Relaxed surfaces of In18TlSb5S36 (Pm)

Miller indices refer to the conventional cell with roughly a = 10.7 Å, b = 11.5 Å, c = 12.5 Å, beta = 115.2°. A slab's termination, or an adsorbate's site, needn't be the most stable one. Unless it was free, the lattice is the bulk crystal's, which may come from another functional.

A (101) slab (36 In, 72 S, 10 Sb and 2 Tl atoms), relaxed in r2SCAN with the first 36 atoms held:
120
Lattice="11.6078 0 0 0 19.777 0 0 0 27.1431" pbc="T T F"
Sb 5.804 4.887 11.873
Sb 1.888 4.908 11.989
Sb 9.72 4.908 11.989
Sb 3.83 8.444 12.025
Sb 7.778 8.444 12.025
In 0 8.287 12.072
S 3.837 6.345 13.403
S 7.771 6.345 13.403
S 0 6.156 13.511
S 5.804 15.754 13.472
S 0 2.729 13.585
S 3.854 2.741 13.61
S 7.754 2.741 13.61
S 1.887 9.213 13.6
S 9.721 9.213 13.6
S 1.924 15.793 13.566
S 9.684 15.793 13.566
S 5.804 9.201 13.671
S 0 12.286 13.725
S 3.863 12.271 13.702
S 7.745 12.271 13.702
S 0 19.148 13.675
S 3.876 19.176 13.743
S 7.732 19.176 13.743
In 1.919 1.017 14.17
In 9.689 1.017 14.17
In 5.804 1.052 14.19
In 1.93 13.563 14.709
In 5.804 13.558 14.694
In 9.678 13.563 14.709
In 3.909 16.903 14.692
In 7.699 16.903 14.692
In 0 16.935 14.794
In 1.952 7.333 15.345
In 9.656 7.333 15.345
In 5.804 7.404 15.458
S 0 1.207 6.717
S 3.82 1.131 6.758
S 7.788 1.131 6.758
S 5.804 4.608 7.152
S 1.922 4.693 7.203
S 9.686 4.693 7.203
S 3.855 11.328 7.188
S 7.753 11.328 7.188
S 0 11.389 7.187
S 0 8.027 7.434
S 3.874 8.024 7.572
S 7.733 8.024 7.572
S 2.131 17.684 7.595
S 9.477 17.684 7.595
In 5.804 2.189 7.781
In 1.911 2.3 7.863
In 9.697 2.3 7.863
In 1.911 9.718 7.863
In 5.804 9.723 7.901
In 9.697 9.718 7.863
In 3.904 5.716 8.395
In 7.704 5.716 8.395
In 0 5.786 8.459
Tl 0 19.133 8.71
In 3.648 19.308 8.881
In 7.96 19.308 8.881
S 5.804 13.945 9.408
In 3.85 12.173 9.539
In 7.758 12.173 9.539
In 0 12.153 9.564
In 1.97 16.196 9.56
In 9.637 16.196 9.56
S 5.804 0.596 9.766
S 1.893 0.948 9.988
S 9.714 0.948 9.988
S 1.956 13.796 10.075
S 9.652 13.796 10.075
S 0 4.097 10.341
S 3.87 4.095 10.321
S 7.738 4.095 10.321
S 1.88 10.468 10.3
S 9.728 10.468 10.3
S 5.804 10.622 10.326
S 5.804 6.976 10.594
In 5.804 16.011 10.618
S 1.845 7.029 10.656
S 9.763 7.029 10.656
S 0 17.213 10.67
S 3.823 17.371 10.757
S 7.785 17.371 10.757
Tl 0 10.733 15.848
In 3.875 10.772 15.763
In 7.733 10.772 15.763
In 3.954 3.635 15.934
In 7.654 3.635 15.934
In 0 3.531 15.953
S 5.804 1.852 16.631
S 1.973 5.05 16.564
S 9.634 5.05 16.564
S 5.804 5.212 16.601
S 0 15.159 16.574
S 4.036 15.315 16.639
S 7.572 15.315 16.639
S 2.032 18.036 16.625
S 9.576 18.036 16.625
S 1.737 1.642 16.678
S 9.87 1.642 16.678
S 0 8.331 16.705
S 3.826 8.463 16.693
S 7.782 8.463 16.693
S 5.804 12.024 16.791
S 2.006 12.085 16.826
S 9.602 12.085 16.826
S 5.804 18.305 17.224
In 0 19.57 17.282
Sb 5.804 16.025 18.35
Sb 1.811 16.318 18.34
Sb 9.797 16.318 18.34
Sb 4.059 19.496 18.738
Sb 7.549 19.496 18.738
S 0 17.969 19.349
S 3.698 17.399 19.884
S 7.91 17.399 19.884
S 5.804 0.512 20.265

A (101) slab (36 In, 72 S, 10 Sb and 2 Tl atoms), relaxed in r2SCAN with the first 57 atoms held:
120
Lattice="11.6078 0 0 0 19.777 0 0 0 28.5352" pbc="T T F"
In 1.93 13.563 11.628
In 5.804 13.558 11.612
In 9.678 13.563 11.628
In 3.909 16.903 11.61
In 7.699 16.903 11.61
In 0 16.935 11.713
In 1.952 7.333 12.264
In 9.656 7.333 12.264
In 5.804 7.404 12.377
In 3.872 10.803 12.721
In 7.736 10.803 12.721
Tl 0 10.739 12.82
In 0 3.498 12.921
In 3.857 3.483 12.945
In 7.751 3.483 12.945
S 5.804 5.133 13.35
S 1.949 5.107 13.43
S 9.659 5.107 13.43
S 3.873 15.136 13.428
S 7.735 15.136 13.428
S 1.875 1.726 13.523
S 9.732 1.726 13.523
S 5.804 1.799 13.546
S 0 15.088 13.472
S 0 8.342 13.596
S 3.831 8.48 13.58
S 7.777 8.48 13.58
S 5.804 12.04 13.74
S 5.804 17.972 13.7
S 1.987 12.082 13.775
S 9.621 12.082 13.775
S 1.82 18.035 13.787
S 9.788 18.035 13.787
Sb 5.804 15.908 15.063
Sb 1.888 15.929 15.18
Sb 9.72 15.929 15.18
Sb 3.83 19.465 15.216
Sb 7.778 19.465 15.216
In 0 19.308 15.263
S 3.837 17.366 16.593
S 7.771 17.366 16.593
S 5.804 6.998 16.663
S 0 17.177 16.702
S 1.887 0.458 16.79
S 9.721 0.458 16.79
S 1.924 7.037 16.757
S 9.684 7.037 16.757
S 0 13.75 16.775
S 3.854 13.762 16.801
S 7.754 13.762 16.801
S 5.804 0.446 16.862
S 0 3.53 16.916
S 3.863 3.515 16.892
S 7.745 3.515 16.892
S 0 10.392 16.865
S 3.876 10.42 16.933
S 7.732 10.42 16.933
S 0 4.197 6.999
S 1.875 7.237 7.414
S 9.733 7.237 7.414
Sb 1.75 4.989 8.522
Sb 9.858 4.989 8.522
In 0 8.134 8.911
Sb 3.754 8.383 9.099
Sb 7.854 8.383 9.099
S 0 5.915 10.178
S 3.723 6.385 10.441
S 7.884 6.385 10.441
S 1.813 9.282 10.378
S 9.795 9.282 10.378
S 5.804 15.739 10.379
S 0 2.72 10.492
S 3.84 2.728 10.518
S 7.768 2.728 10.518
S 1.92 15.782 10.471
S 9.688 15.782 10.471
S 3.851 12.27 10.627
S 7.757 12.27 10.627
S 0 19.157 10.605
S 5.804 9.289 10.717
S 0 12.266 10.659
S 3.885 19.164 10.65
S 7.723 19.164 10.65
In 1.939 1.017 11.113
In 9.669 1.017 11.113
In 5.804 1.08 11.12
In 0 8.165 17.419
In 1.964 12.101 17.43
In 9.644 12.101 17.43
In 5.804 12.094 17.471
In 1.964 4.752 17.83
In 9.643 4.752 17.83
In 5.804 4.858 17.975
In 4.078 8.225 18.02
In 7.529 8.225 18.02
In 1.955 18.349 18.545
In 9.653 18.349 18.545
In 5.804 18.459 18.685
In 3.851 2.085 19.008
In 7.757 2.085 19.008
Tl 0 1.992 19.107
In 0 14.445 19.24
In 3.856 14.477 19.246
In 7.752 14.477 19.246
S 5.804 16.19 19.61
S 3.859 6.368 19.715
S 7.749 6.368 19.715
S 1.94 16.139 19.694
S 9.668 16.139 19.694
S 1.922 12.76 19.842
S 9.686 12.76 19.842
S 5.804 9.239 19.868
S 5.804 12.858 19.873
S 0 19.392 19.881
S 3.812 19.554 19.871
S 7.796 19.554 19.871
S 5.804 3.285 20.024
S 1.947 3.428 20.019
S 9.661 3.428 20.019
Sb 5.804 7.15 21.042

A (111) slab (36 In, 72 S, 10 Sb and 2 Tl atoms), relaxed in r2SCAN with the first 61 atoms held:
120
Lattice="15.835 0 0 -4.8995 16.4786 0 0 0 28.8587" pbc="T T F"
S 2.084 3.556 11.535
S 7.873 0.502 11.708
In 6.586 2.689 11.755
Sb 0.374 5.642 12.133
In 10.403 4.826 12.241
S 8.935 10.739 12.384
S 12.988 5.165 12.639
S -0.923 8.001 12.574
S 7.014 8.013 12.557
S 1.664 0.118 12.727
S 11.095 2.391 12.718
S 4.96 5.051 12.693
In -2.1 14.359 12.75
In 1.283 15.426 12.711
S 2.382 13.164 12.762
In 9.61 8.311 12.954
Sb 3.738 7.654 13.088
In -2.43 10.413 13.26
S 4.915 1.677 13.371
S 2.116 9.654 13.549
S -3.694 12.629 13.525
S 5.794 15.109 13.537
In 9.428 0.841 13.703
Sb 3.279 3.689 13.892
In 13.217 2.959 14.066
S 2.037 6.264 14.303
S 11.715 8.863 14.288
S 9.862 6.035 14.405
S -0.026 3.307 14.493
In 4.113 13.549 14.546
S 13.925 0.546 14.62
S 5.214 11.267 14.578
S -0.428 14.785 14.573
S 7.881 3.188 14.663
Tl 0.664 12.447 14.677
In 12.455 6.441 14.766
Sb 6.632 5.733 14.964
In 0.432 8.514 15.116
S 8.654 13.164 15.299
S 2.811 16.243 15.251
S -0.968 10.655 15.36
S 4.952 7.757 15.474
In 7.417 15.364 15.471
In 0.24 1.103 15.931
Sb 6.114 1.832 15.856
S -1.263 6.967 16.141
S 12.611 4.21 16.188
S 4.921 4.35 16.173
S 2.834 1.409 16.347
S 10.549 1.417 16.393
S 8.06 9.379 16.424
In 3.577 10.592 16.431
In 6.956 11.656 16.374
S 2.485 12.852 16.462
S -3.983 15.149 16.454
In -0.57 4.558 16.621
In 9.334 3.751 16.826
In 3.25 6.729 17.046
S 5.694 14.388 17.053
S 1.922 8.902 17.167
S 7.858 5.843 17.273
S 2.819 8.274 7.393
S 2.096 4.246 7.988
In 1.377 6.675 8.534
In 4.737 8.433 8.917
S 7.317 8.79 8.882
S 1.334 0.565 9.094
S -0.355 8.884 9.125
S 5.452 6.025 9.208
In 0.452 2.94 9.499
Sb -2.046 11.605 9.63
S -0.605 5.492 9.654
S 5.033 2.147 9.778
In 3.831 4.313 9.822
S -3.655 13.343 9.986
Sb -2.189 7.716 10.345
In 7.632 6.695 10.448
In 3.209 0.675 10.732
S 12.354 9.944 10.726
S 4.459 10.139 10.703
S 14.399 2.156 10.833
S 10.202 7.027 10.837
S 8.277 4.252 10.896
S -0.457 14.976 10.9
S 2.117 7.112 10.982
In 6.899 10.015 11.057
In 10.629 16.464 11.065
In 0.815 9.436 11.353
S 9.054 14.654 11.38
S -0.581 11.58 11.712
In 10.421 12.693 11.689
In 10.342 13.233 17.159
S 11.687 11.282 17.607
Sb 3.942 16.436 17.696
In -1.964 15.884 17.834
S 1.578 5.167 17.949
S 7.544 2.264 18.016
S -0.355 2.403 18.055
In 10.024 9.585 18.08
S 5.275 11.006 18.246
S 0.462 15.722 18.214
S 8.491 15.977 18.205
S 11.262 7.451 18.359
In 6.547 8.864 18.4
Sb 12.083 1.787 18.486
In 2.229 2.735 18.45
S 8.539 12.548 18.822
In 6.081 5.034 18.935
S 10.481 3.914 19.095
S 4.822 7.183 19.068
Sb 7.018 14.365 19.24
S 4.41 3.407 19.689
Tl 9.385 6.575 19.659
S 10.399 0.632 19.88
S 2.529 0.644 20.006
In 5.14 0.999 19.965
S 8.389 9.024 20.045
In 8.589 2.66 20.354
S 7.73 5.083 20.91
S 7.07 1.114 21.5

A (20-1) slab (54 In, 108 S, 15 Sb and 3 Tl atoms), relaxed in r2SCAN with the first 60 atoms held:
180
Lattice="11.6078 0 0 0 23.0345 0 0 0 28.5828" pbc="T T F"
S 1.987 7.218 12.585
S 5.804 7.165 12.6
S 9.621 7.218 12.585
S 5.804 14.343 12.632
S 1.949 14.394 12.699
S 9.659 14.394 12.699
Sb 3.83 1.173 12.77
Sb 7.778 1.173 12.77
In 3.909 19.784 12.784
In 7.699 19.784 12.784
In 0 19.887 12.816
In 0 1.12 12.926
S 1.887 2.903 13.05
S 9.721 2.903 13.05
In 3.872 5.62 13.022
In 7.736 5.62 13.022
S 0 10.631 12.953
S 3.854 10.659 12.958
S 7.754 10.659 12.958
S 5.804 18.125 13.019
S 1.924 18.224 13.041
S 9.684 18.224 13.041
S 5.804 2.954 13.101
Tl 0 5.663 13.132
S 5.804 22.108 13.116
S 1.82 22.216 13.115
S 9.788 22.216 13.115
In 0 13.049 13.719
In 3.857 13.061 13.746
In 7.751 13.061 13.746
In 1.919 10.122 14.689
In 9.689 10.122 14.689
In 5.804 10.158 14.673
S 3.837 1.088 15.279
S 7.771 1.088 15.279
S 0 20.259 15.34
S 3.873 20.25 15.275
S 7.735 20.25 15.275
S 3.831 4.982 15.415
S 7.777 4.982 15.415
S 0 1.067 15.496
S 0 4.915 15.537
S 1.875 12.52 15.515
S 9.732 12.52 15.515
S 5.804 12.58 15.468
In 1.93 17.872 15.522
In 5.804 17.857 15.517
In 9.678 17.872 15.522
In 1.952 3.244 15.593
In 9.656 3.244 15.593
In 5.804 3.378 15.6
Sb 5.804 22.031 15.588
Sb 1.888 22.138 15.638
Sb 9.72 22.138 15.638
S 0 8.768 15.748
S 3.876 8.839 15.765
S 7.732 8.839 15.765
S 0 16.331 15.998
S 3.863 16.304 15.996
S 7.745 16.304 15.996
In 0 13.01 6.649
S 1.876 3.065 7.15
S 9.732 3.065 7.15
S 0 22.325 7.237
Sb 3.824 13.285 7.341
Sb 7.784 13.285 7.341
S 3.829 22.301 7.269
S 7.779 22.301 7.269
S 1.97 19.087 7.501
S 9.637 19.087 7.501
S 5.804 6.853 7.604
S 1.971 10.396 7.608
S 9.637 10.396 7.608
S 2.027 14.885 7.621
S 5.804 14.895 7.62
S 9.581 14.885 7.621
S 5.804 19.081 7.568
S 1.927 6.871 7.702
S 9.681 6.871 7.702
S 5.804 10.414 7.677
In 0 8.564 7.812
In 3.878 8.563 7.821
In 7.73 8.563 7.821
In 0 1.718 8.127
In 3.425 1.572 8.166
In 8.183 1.572 8.166
In 5.804 21.578 8.674
Tl 0 18.263 8.799
In 1.862 21.606 8.807
In 9.746 21.606 8.807
In 3.851 18.45 8.919
In 7.757 18.45 8.919
S 5.804 2.186 8.995
S 0 12.562 9.585
S 3.844 12.832 9.735
S 7.764 12.832 9.735
S 1.857 0.834 10.043
S 9.751 0.834 10.043
In 1.938 6.214 10.141
In 9.669 6.214 10.141
In 5.804 6.405 10.13
Sb 1.812 10.779 10.159
Sb 9.796 10.779 10.159
In 2.001 14.886 10.208
In 9.607 14.886 10.208
S 5.804 0.566 10.291
S 3.947 8.751 10.287
S 7.661 8.751 10.287
S 0 8.897 10.268
Sb 5.804 10.483 10.266
In 5.804 15 10.251
S 0 20.431 10.375
S 3.851 20.499 10.406
S 7.757 20.499 10.406
S 0 16.413 10.482
S 3.864 16.584 10.496
S 7.744 16.584 10.496
S 0 4.738 10.595
S 3.906 4.779 10.582
S 7.702 4.779 10.582
In 0 12.697 17.733
S 2.12 18.795 17.948
S 9.488 18.795 17.948
S 5.804 2.782 18.013
S 1.957 2.747 18.056
S 9.651 2.747 18.056
S 1.952 6.762 18.067
S 5.804 6.821 18.118
S 9.656 6.762 18.067
S 5.804 18.504 18.122
In 0 8.367 18.244
S 5.804 14.467 18.229
S 0 22.554 18.196
In 3.852 8.449 18.28
In 7.756 8.449 18.28
Sb 3.816 12.803 18.265
Sb 7.792 12.803 18.265
S 2.154 14.676 18.365
S 9.454 14.676 18.365
Tl 0 17.535 18.439
In 3.816 17.014 18.502
In 7.792 17.014 18.502
S 3.89 22.4 18.459
S 7.718 22.4 18.459
S 1.93 10.363 18.677
S 5.804 10.396 18.659
S 9.678 10.363 18.677
In 1.948 4.807 19.526
In 5.804 4.831 19.53
In 9.66 4.807 19.526
S 0 21.04 19.621
In 3.901 1.634 19.672
In 7.706 1.634 19.672
In 0 1.65 19.731
In 5.804 21.524 20.341
In 2.386 21.69 20.38
In 9.221 21.69 20.38
In 5.804 14.649 20.746
S 3.957 12.677 20.795
S 7.65 12.677 20.795
In 1.753 14.909 20.827
In 9.855 14.909 20.827
S 0 16.8 20.835
S 0 4.171 20.873
S 3.879 4.186 20.885
S 7.729 4.186 20.885
S 0 8.431 20.954
S 3.833 8.577 21.013
S 7.775 8.577 21.013
S 3.88 16.306 21.042
S 7.728 16.306 21.042
Sb 1.914 10.133 21.099
Sb 9.693 10.133 21.099
Sb 5.804 10.43 21.084
S 5.804 0.945 21.198
S 1.941 0.976 21.215
S 9.667 0.976 21.215
S 3.943 20.223 21.414
S 7.665 20.223 21.414
S 0 13.367 21.671

A (011) slab (36 In, 72 S, 10 Sb and 2 Tl atoms), relaxed in r2SCAN with the first 44 atoms held:
120
Lattice="10.7705 0 0 5.307 16.3518 0 0 0 30.7293" pbc="T T F"
In 4.221 9.845 11.785
S 6.761 0.837 12.543
S 4.191 3.54 12.628
In 5.902 5.285 13.638
In 9.386 7.954 13.64
In 12.111 10.718 13.663
Sb 12.205 5.039 13.886
S 9.632 10.463 13.929
S 12.576 13.175 13.926
S 15.001 15.847 13.913
S 9.265 15.908 13.939
S 1.14 2.168 13.986
S 9.734 4.973 13.953
S 11.88 7.663 13.984
S 6.731 13.103 14
Sb 9.402 2.091 14.055
S 6.985 7.588 14.055
S 3.795 10.055 14.25
In 6.776 15.665 14.189
In 4.995 1.854 14.331
Tl 4.331 12.564 14.543
S 6.714 3.583 15.354
S 4.191 6.309 15.376
In 5.918 8.069 16.348
In 12.111 13.458 16.382
In 9.419 10.656 16.465
S 3.89 2.328 16.619
S 9.632 13.194 16.639
S 12.575 15.937 16.628
S 9.745 2.24 16.708
Sb 12.256 7.743 16.72
S 6.968 10.39 16.734
S 11.945 10.406 16.717
S 6.61 15.774 16.746
Sb 9.402 4.894 16.835
S 11.911 4.961 16.758
S 9.733 7.726 16.835
In 1.476 1.953 16.996
S 14.565 12.876 17.049
In 4.995 4.619 17.075
In 14.991 15.343 17.239
S 6.761 6.415 18.077
S 4.186 9.064 18.07
In 12.106 16.219 19.099
S 10.253 14.484 7.083
S 14.93 16.218 7.76
S 8.989 10.535 7.918
S 6.428 13.296 7.996
S 9.749 4.844 8.183
Sb 6.471 15.804 8.255
S 6.902 2.077 8.372
S 1.258 2.341 8.478
In 9.411 2.317 8.546
S 6.771 7.276 8.517
S 12.923 7.273 8.494
S 4.599 10.154 8.519
In 9.157 12.858 8.505
In 11.32 16.117 8.547
Sb 4.17 12.517 8.702
S 4.142 4.314 8.832
In 1.592 4.847 8.89
In 7.018 9.714 9.04
In 4.515 6.67 9.369
S 4.114 0.696 10.005
In 8.52 6.05 9.981
S 12.486 14.662 10.274
In 5.511 2.868 10.514
S 6.162 15.775 10.798
In 12.211 7.684 10.937
Sb 1.382 1.964 11.022
S 9.238 13.206 10.995
S 9.638 2.123 11.139
S 9.641 7.992 11.058
S 4.485 12.852 11.137
S 12.567 10.236 11.192
S 11.66 5.056 11.315
In 14.257 15.988 11.445
S 7.164 4.623 11.455
S 6.755 10.071 11.524
In 6.926 12.565 11.58
S 3.975 7.305 11.704
In 10.392 15.486 11.72
In 5.895 10.805 18.972
S 9.572 15.997 19.136
In 9.359 13.503 19.165
S 7.239 2.371 19.291
S 4.015 4.971 19.431
S 12.207 7.529 19.442
S 9.711 5.014 19.471
In 9.624 7.585 19.464
S 9.737 10.219 19.503
S 11.951 13.088 19.473
S 1.249 2.206 19.554
Sb 12.564 10.541 19.588
S 6.928 13.075 19.557
In 12.284 4.745 19.722
S 14.576 15.63 19.689
In 4.989 7.308 19.786
In 9.603 1.732 20.079
S 6.792 9.063 20.612
S 4 11.655 20.569
In 3.923 0.228 21.594
In 6.646 2.946 21.714
S 9.62 13.042 21.87
S 11.75 15.923 21.929
In 12.248 7.635 21.999
Sb 9.451 10.26 21.971
Sb 12.027 13.556 21.973
S 9.69 7.704 22.065
In 6.906 13.466 22.066
S 3.992 7.818 22.227
In 5.076 10.089 22.181
S 11.969 10.298 22.215
Tl 9.525 4.735 22.327
S 12.056 5.072 22.332
S 4.379 2.464 22.382
S 7.131 5.287 22.359
S 9.052 2.159 22.462
S 7.129 15.796 22.574
S 6.223 11.699 23.605
